Relaxed surfaces of SiGa3Pt2Li2 (P-4m2)

Miller indices refer to the conventional cell with roughly a = 4.2 Å, c = 6.0 Å. A slab's termination, or an adsorbate's site, needn't be the most stable one. Unless it was free, the lattice is the bulk crystal's, which may come from another functional.

A (100) slab (9 Ga, 6 Li, 6 Pt and 3 Si atoms), relaxed in r2SCAN with the first 8 atoms held:
24
Lattice="4.2805 0 0 0 6.0838 0 0 0 24.9213" pbc="T T F"
Ga 2.14 0 11.391
Li 0 1.523 11.391
Ga 2.14 3.042 11.391
Pt 0 4.639 11.391
Si 0 0 13.531
Pt 2.14 1.444 13.531
Ga 0 3.042 13.531
Li 2.14 4.56 13.531
Li 0 1.576 6.051
Ga 2.14 0.065 6.921
Ga 2.14 3.082 7.007
Pt 0 4.678 7.317
Si 0 0.148 9.128
Ga 0 2.936 9.139
Li 2.14 4.611 9.232
Pt 2.14 1.436 9.325
Pt 0 4.673 15.553
Li 0 1.597 15.663
Ga 2.14 6.039 15.727
Ga 2.14 3.206 15.92
Pt 2.14 1.415 17.711
Si 0 0.032 17.791
Ga 0 3.036 17.983
Li 2.14 4.777 18.856

A (101) slab (9 Ga, 6 Li, 6 Pt and 3 Si atoms), relaxed in r2SCAN with the first 10 atoms held:
24
Lattice="4.2805 0 0 0 7.4388 0 0 0 24.7254" pbc="T T F"
Li 2.14 1.267 10.611
Li 0 4.99 10.614
Si 0 2.512 11.487
Ga 2.14 6.232 11.487
Pt 2.14 3.694 12.319
Pt 0 0.1 12.407
Ga 2.14 1.281 13.238
Ga 0 5 13.238
Li 0 2.527 14.115
Li 2.14 6.242 14.112
Li 2.14 3.777 7.078
Ga 2.14 1.171 7.968
Si 0 5.031 8.094
Pt 2.14 6.115 8.78
Pt 0 2.612 8.933
Ga 0 0.032 9.455
Ga 2.14 3.743 9.729
Si 0 0.059 15.01
Ga 2.14 3.739 15.23
Pt 2.14 1.177 15.832
Pt 0 5.121 15.814
Ga 0 2.623 16.719
Ga 2.14 6.137 16.797
Li 0 0.095 17.635

A (112) slab (15 Ga, 10 Li, 10 Pt and 5 Si atoms), relaxed in r2SCAN:
40
Lattice="6.0536 0 0 0 8.5825 0 0 0 22.9104" pbc="T T F"
Li 4.477 8.506 6.212
Ga 0.428 6.563 6.431
Li 4.635 4.561 6.458
Ga 0.043 2.21 6.936
Ga 3.08 2.238 7.08
Pt 1.599 0.069 7.303
Si 2.992 6.517 7.297
Pt 1.419 4.416 7.398
Ga 5.832 0.088 9.028
Li 1.467 2.199 9.22
Ga 3.09 4.345 9.231
Si 5.919 4.33 9.23
Li 1.302 6.532 9.241
Ga 3.076 0.062 9.309
Pt 4.53 6.428 9.335
Pt 4.504 2.265 9.547
Pt 1.525 4.29 11.322
Li 4.587 0.039 11.418
Ga 0.113 2.178 11.455
Si 2.922 2.178 11.455
Li 4.587 4.316 11.492
Ga 0.033 6.469 11.455
Ga 2.96 6.469 11.455
Pt 1.525 0.065 11.588
Pt 4.504 2.091 13.363
Ga 3.076 4.293 13.601
Pt 4.53 6.509 13.576
Ga 3.09 0.01 13.679
Si 5.919 0.025 13.681
Li 1.467 2.156 13.69
Li 1.302 6.406 13.669
Ga 5.832 4.267 13.882
Pt 1.419 8.522 15.513
Pt 1.599 4.287 15.607
Si 2.992 6.421 15.614
Ga 3.08 2.117 15.83
Ga 0.043 2.145 15.974
Ga 0.428 6.374 16.479
Li 4.635 8.377 16.453
Li 4.477 4.432 16.699

A (001) slab (18 Ga, 12 Li, 12 Pt and 6 Si atoms), relaxed in r2SCAN with the first 28 atoms held:
48
Lattice="4.2805 0 0 0 8.5611 0 0 0 32.4715" pbc="T T F"
Pt 2.14 0 11.596
Pt 2.14 4.281 11.596
Li 0 2.14 11.675
Li 0 6.421 11.675
Ga 0 0 13.194
Ga 2.14 2.14 13.194
Ga 0 4.281 13.194
Ga 2.14 6.421 13.194
Li 2.14 0 14.712
Li 2.14 4.281 14.712
Pt 0 2.14 14.791
Pt 0 6.421 14.791
Si 0 0 16.236
Ga 2.14 2.14 16.236
Si 0 4.281 16.236
Ga 2.14 6.421 16.236
Pt 2.14 0 17.68
Pt 2.14 4.281 17.68
Li 0 2.14 17.759
Li 0 6.421 17.759
Ga 0 0 19.278
Ga 2.14 2.14 19.278
Ga 0 4.281 19.278
Ga 2.14 6.421 19.278
Li 2.14 0 20.796
Li 2.14 4.281 20.796
Pt 0 2.14 20.875
Pt 0 6.421 20.875
Li 2.14 5.883 7.155
Ga 0 4.363 7.3
Ga 2.14 2.946 7.503
Li 2.14 0.095 8.348
Pt 0 2.14 8.85
Pt 0 6.442 8.861
Si 0 0.001 10.08
Si 0 4.293 10.097
Ga 2.14 6.39 10.056
Ga 2.14 2.138 10.183
Si 0 0.005 22.309
Ga 2.14 6.416 22.337
Ga 2.14 2.139 22.376
Si 0 4.306 22.454
Pt 2.14 4.292 23.614
Pt 2.14 8.543 23.645
Li 0 2.053 24.134
Ga 0 7.771 24.958
Ga 2.14 6.347 25.207
Li 0 4.827 25.293

A (201) slab (18 Ga, 12 Li, 12 Pt and 6 Si atoms), relaxed in r2SCAN with the first 18 atoms held:
48
Lattice="4.2805 0 0 0 12.8986 0 0 0 26.3338" pbc="T T F"
Ga 2.14 0.739 11.148
Ga 0 7.188 11.148
Pt 0 2.246 11.678
Li 2.14 8.62 11.652
Ga 2.14 3.608 12.157
Si 0 10.058 12.157
Pt 2.14 11.42 12.637
Li 0 5.045 12.663
Ga 0 0.028 13.167
Ga 2.14 6.478 13.167
Li 2.14 1.461 13.671
Pt 0 7.985 13.697
Si 0 2.898 14.176
Ga 2.14 9.347 14.176
Pt 2.14 4.261 14.656
Li 0 10.784 14.682
Ga 0 5.767 15.186
Ga 2.14 12.217 15.186
Ga 2.14 2.19 7.261
Li 2.14 10.087 7.554
Li 0 6.827 7.688
Pt 0 3.716 7.943
Ga 2.14 5.159 7.975
Si 0 11.54 8.239
Pt 2.14 12.765 8.644
Ga 0 1.36 8.951
Ga 2.14 7.786 9.101
Pt 0 9.353 9.646
Li 2.14 2.979 9.731
Ga 2.14 10.71 10.127
Si 0 4.493 10.16
Pt 2.14 5.691 10.732
Li 0 12.238 10.709
Pt 0 0.867 15.556
Li 2.14 7.02 15.766
Ga 2.14 2.141 16.158
Si 0 8.663 16.226
Li 0 3.723 16.674
Pt 2.14 10.131 16.756
Ga 0 11.708 17.221
Pt 0 6.62 17.595
Ga 2.14 5.161 17.975
Si 0 1.388 18.116
Ga 2.14 7.949 18.255
Pt 2.14 2.62 18.554
Li 0 9.498 18.716
Li 2.14 12.682 18.712
Ga 0 3.939 19.31
